Relaxed structures from a DFT study of a free-standing (100) film of 8 cation layers cut from tetragonal (P42/nmc) ZrO2; indexed on a 3.6 × 3.6 × 5.2 Å cell, with 2 × (O replaced by 2 F) on each face per 37 Å² cell

They can include metastable forms, forms that only their symmetry keeps from distorting, and reference structures, such as a clean host or a free molecule. Many lattices were held, and may come from another functional. Learned potentials proposed many of the starting structures, and made any amorphous part.

A film (8 F, 28 O and 16 Zr atoms), relaxed in r2SCAN+rVV10:
52
Lattice="5.2038 0 0 0 7.1895 0 0 0 30.1" pbc="T T F"
F 2.831 0.006 6.982
F 2.841 3.6 6.983
Zr 2.428 0.002 8.826
F 4.01 1.801 8.761
Zr 2.428 3.597 8.825
F 4.01 5.401 8.761
O 1.44 1.8 8.915
O 1.44 5.394 8.915
O 3.637 0.006 10.521
Zr 5.181 1.799 10.545
O 3.637 3.601 10.518
Zr 5.181 5.394 10.545
O 0.993 0.002 10.655
O 0.993 3.597 10.657
Zr 2.595 0.003 12.362
O 1.557 1.8 12.363
O 4.151 1.803 12.356
Zr 2.595 3.598 12.361
O 1.557 5.396 12.363
O 4.151 5.396 12.356
Zr 0 1.801 14.145
O 1.041 3.598 14.15
Zr 0 5.396 14.145
O 1.041 0.004 14.151
O 3.641 0.005 14.154
O 3.641 3.599 14.154
O 4.172 1.801 15.948
O 4.172 5.396 15.948
Zr 2.609 0.004 15.957
O 1.568 1.802 15.951
Zr 2.609 3.599 15.957
O 1.568 5.396 15.951
O 1.053 0.005 17.738
O 3.663 0.004 17.746
Zr 0.014 1.802 17.74
O 1.053 3.599 17.739
O 3.663 3.599 17.746
Zr 0.014 5.397 17.74
O 1.618 1.803 19.446
O 1.618 5.398 19.445
Zr 2.633 0.006 19.556
O 4.177 1.8 19.582
Zr 2.633 3.6 19.556
O 4.177 5.395 19.582
O 1.171 0.006 21.187
O 1.171 3.601 21.187
F 3.804 0.003 21.339
Zr 0.183 1.804 21.275
F 3.804 3.598 21.339
Zr 0.183 5.398 21.275
F 4.975 1.801 23.118
F 4.974 5.396 23.118

A film (8 F, 28 O and 16 Zr atoms), relaxed in r2SCAN+rVV10:
52
Lattice="5.2038 0 0 0 7.1895 0 0 0 30.2" pbc="T T F"
F 2.682 3.802 7.018
F 2.752 6.989 7.027
O 1.33 1.82 8.793
F 4.21 5.316 8.829
Zr 2.529 0.201 8.856
O 3.864 1.817 8.895
Zr 2.55 3.451 8.866
F 1.61 5.418 8.975
Zr 5.134 1.819 10.486
O 1.032 0.034 10.596
O 1.046 3.592 10.587
O 3.656 7.077 10.606
O 3.672 3.691 10.653
Zr 5.166 5.404 10.702
Zr 2.599 0.018 12.412
O 4.152 1.778 12.363
Zr 2.591 3.593 12.422
O 1.535 5.399 12.366
O 1.564 1.808 12.451
O 4.148 5.414 12.474
O 3.633 0.036 14.216
Zr 5.19 1.799 14.166
O 1.034 3.61 14.213
O 3.637 3.57 14.207
Zr 0.008 5.399 14.246
O 1.037 7.186 14.207
Zr 2.606 0.014 16.016
O 1.564 1.801 16.01
O 4.174 1.807 16.005
Zr 2.606 3.589 16.015
O 1.566 5.398 16.014
O 4.162 5.396 16.011
O 1.051 0.004 17.8
O 3.662 0.008 17.804
Zr 0.01 1.801 17.791
O 1.052 3.598 17.797
O 3.661 3.603 17.805
Zr 0.015 5.395 17.808
O 1.617 1.801 19.507
O 1.616 5.395 19.503
Zr 2.632 0.003 19.616
O 4.175 1.805 19.641
Zr 2.633 3.595 19.617
O 4.176 5.4 19.644
O 1.171 0.001 21.246
O 1.172 3.598 21.247
Zr 0.183 1.798 21.332
Zr 0.183 5.393 21.338
F 3.805 0.009 21.399
F 3.806 3.605 21.4
F 4.976 1.807 23.176
F 4.983 5.403 23.182

A film (8 F, 28 O and 16 Zr atoms), relaxed in r2SCAN+rVV10:
52
Lattice="5.2038 0 0 0 7.1895 0 0 0 30.2" pbc="T T F"
F 2.703 3.801 7.009
F 2.713 6.991 7.003
Zr 2.537 0.175 8.844
O 1.329 1.797 8.781
F 4.198 5.394 8.817
O 3.862 1.8 8.879
Zr 2.535 3.425 8.85
F 1.602 5.397 8.959
Zr 5.131 1.801 10.472
O 1.038 0.02 10.582
O 1.035 3.579 10.573
O 3.662 3.699 10.618
O 3.663 7.09 10.613
Zr 5.163 5.392 10.687
Zr 2.59 0.011 12.393
O 1.565 1.8 12.436
O 4.152 1.8 12.352
Zr 2.598 3.587 12.413
O 1.536 5.392 12.353
O 4.15 5.394 12.459
O 3.64 0.028 14.195
Zr 5.189 1.809 14.154
O 1.035 3.605 14.198
O 3.628 3.57 14.202
Zr 0.006 5.384 14.236
O 1.033 7.183 14.194
Zr 2.593 0.015 15.961
O 1.562 1.791 16.002
O 4.176 1.826 15.989
Zr 2.614 3.585 16.042
O 1.568 5.405 15.999
O 4.162 5.361 16.006
O 3.654 0.017 17.736
O 1.063 0.004 17.844
Zr 5.2 1.812 17.789
O 1.035 3.601 17.758
O 3.65 3.567 17.846
Zr 0.013 5.388 17.798
Zr 2.637 0.01 19.507
O 4.148 1.676 19.604
O 1.569 1.828 19.619
O 1.551 5.385 19.618
O 4.129 5.482 19.558
Zr 2.668 3.612 19.724
F 0.988 0.019 21.234
O 3.939 3.609 21.315
Zr 0.046 5.244 21.348
Zr 0.072 1.995 21.351
O 1.268 3.617 21.417
F 3.591 7.1 21.382
F 5.055 1.59 23.181
F 5.116 5.59 23.197

A film (8 F, 28 O and 16 Zr atoms), relaxed in r2SCAN+rVV10:
52
Lattice="5.2038 0 0 0 7.1895 0 0 0 30.4" pbc="T T F"
F 2.875 7.024 6.997
F 1.829 3.265 7.15
F 0.711 1.042 8.614
F 3.846 5.079 8.597
Zr 2.439 7.09 8.828
Zr 2.407 3.618 8.916
O 3.346 1.791 9.142
O 1.31 5.423 9.14
O 0.961 3.214 10.299
Zr 4.88 1.644 10.504
O 3.763 6.825 10.45
Zr 5.193 5.265 10.711
O 3.698 3.748 10.818
O 1.121 0.123 10.922
O 3.938 1.546 12.314
O 1.334 5.095 12.257
Zr 2.535 7.146 12.415
Zr 2.704 3.543 12.639
O 3.941 5.559 12.716
O 1.445 1.926 12.773
O 4.093 3.421 14.141
O 1.425 6.945 14.158
Zr 0.122 1.774 14.322
Zr 0.021 5.389 14.36
O 1.464 3.84 14.529
O 4.056 0.179 14.584
O 1.344 1.666 15.982
O 3.921 5.252 15.975
Zr 2.66 0.021 16.12
Zr 2.605 3.665 16.269
O 3.902 2.028 16.376
O 1.321 5.618 16.378
O 1.239 3.522 17.841
Zr 0.016 1.875 17.945
O 3.829 7.059 17.853
Zr 0.057 5.475 18.054
O 1.248 0.236 18.153
O 3.846 3.934 18.19
O 4.045 1.768 19.603
Zr 2.678 0.124 19.712
O 1.458 5.377 19.656
Zr 2.659 3.669 19.94
O 1.493 1.959 19.97
O 4.05 5.773 20.041
F 1.073 7.167 21.399
O 3.995 3.605 21.475
Zr 0.086 2.017 21.563
Zr 0.062 5.277 21.632
F 3.604 0.597 21.68
O 1.321 3.759 21.691
F 0.376 1.673 23.393
F 4.81 5.742 23.403
